Relaxed structures: I41/a BaMoO4(001) on I4/mmm BaO2(001)

1 cell of BaMoO4(001) on 2 of BaO2(001), with [010] along [110]; the film is strained by −4.1% and −4.1% in the plane and +4.0% along its normal. The learned potential PET-MAD placed the film on the substrate, for up to three pairs of terminations. DFT then relaxed up to 6 Å on each side of the interface, with the rest of the substrate held and the rest of the film rigid, and the same atoms of each slab alone.

The interface (18 Ba, 6 Mo and 48 O atoms), relaxed in r2SCAN+rVV10:
72
Lattice="3.7904 3.7904 0 -3.7904 3.7904 0 0 0 51.84" pbc="T T F"
O -0.004 3.781 6.58
O -0.004 7.572 6.58
Ba -1.901 5.672 7.338
Ba 1.89 5.672 7.338
O -0.006 3.783 8.073
O -0.006 7.573 8.073
O 1.892 1.897 9.976
O 1.892 5.687 9.976
Ba -0.003 3.784 10.718
Ba -0.003 7.574 10.718
O -1.895 1.895 11.455
O 1.895 1.895 11.455
O 0 0 13.372
O 0 3.79 13.372
Ba -1.895 1.895 14.117
Ba 1.895 1.895 14.117
O 0 0 14.862
O 0 3.79 14.862
O -1.895 1.895 16.778
O 1.895 1.895 16.778
Ba 0 0 17.523
Ba 0 3.79 17.523
O -1.895 1.895 18.268
O 1.895 1.895 18.268
O 0 0 20.185
O 0 3.79 20.185
Ba -1.889 1.903 20.933
Ba -1.902 5.672 20.932
O 0.025 3.804 21.665
O 3.768 3.775 21.664
O -1.838 1.971 23.558
O -1.939 5.603 23.686
Ba 0.052 3.808 24.326
Ba 3.739 3.751 24.323
O -1.848 1.993 25.044
O -1.958 5.571 25.172
O 0.482 4.419 27.01
O 3.268 3.769 27.075
Ba -1.959 4.818 27.802
Mo 1.94 4.492 27.994
O -1.359 2.316 28.548
O 1.68 3.351 29.313
O -0.398 5.179 30.007
O -3.307 4.159 30.171
Ba -0.191 2.768 31.12
Mo -0.132 6.556 31.088
O 2.25 3.117 32.117
O 1.217 6.069 32.118
O 0.355 1.225 33.358
O -0.678 4.172 33.359
Mo -2.058 4.591 34.381
Ba 1.733 4.592 34.379
O 2.153 2.181 35.402
O -2.479 3.21 35.403
O -0.581 1.315 36.641
O 0.258 4.077 36.638
Mo -0.162 2.697 37.66
Ba -0.162 6.486 37.665
O 1.217 2.279 38.685
O -1.541 3.117 38.684
O 3.113 4.172 39.926
O 0.355 5.015 39.925
Ba -2.058 4.595 40.947
Mo 1.734 4.593 40.945
O -1.608 2.178 41.959
O 1.286 3.221 41.963
O 0.297 0.328 43.215
O -0.62 5.069 43.212
Ba -0.164 2.699 44.246
Mo -0.164 6.488 44.183
O 2.264 3.135 45.196
O 1.198 6.05 45.196

The strained slab of I41/a BaMoO4(001) alone (6 Ba, 6 Mo and 24 O atoms), relaxed in r2SCAN+rVV10:
36
Lattice="3.7904 3.7904 0 -3.7904 3.7904 0 0 0 32" pbc="T T F"
O 3.205 3.889 6.905
O 0.486 4.724 6.867
Ba -1.972 4.717 7.785
Mo 1.896 4.529 7.885
O -1.362 2.292 8.59
O 1.545 3.262 9.081
O -0.457 5.135 10.003
O -3.36 4.103 10.084
Ba -0.153 2.723 11.069
Mo -0.121 6.515 11.055
O 2.274 3.109 12.079
O 1.241 6.061 12.08
O 0.379 1.216 13.32
O -0.653 4.164 13.321
Mo -2.034 4.583 14.343
Ba 1.757 4.583 14.341
O -2.454 3.202 15.365
O -1.613 5.963 15.364
O -0.557 1.307 16.603
O 0.283 4.069 16.601
Mo -0.138 2.689 17.622
Ba -0.138 6.478 17.627
O 1.241 2.271 18.647
O -1.516 3.109 18.646
O 3.137 4.164 19.888
O 0.379 5.007 19.887
Ba -2.034 4.587 20.909
Mo 1.758 4.585 20.907
O -1.583 2.17 21.921
O 1.31 3.213 21.925
O -3.469 4.111 23.177
O -0.596 5.06 23.174
Mo -0.139 6.48 24.145
Ba -0.14 2.69 24.208
O 2.288 3.127 25.158
O 1.223 6.042 25.158
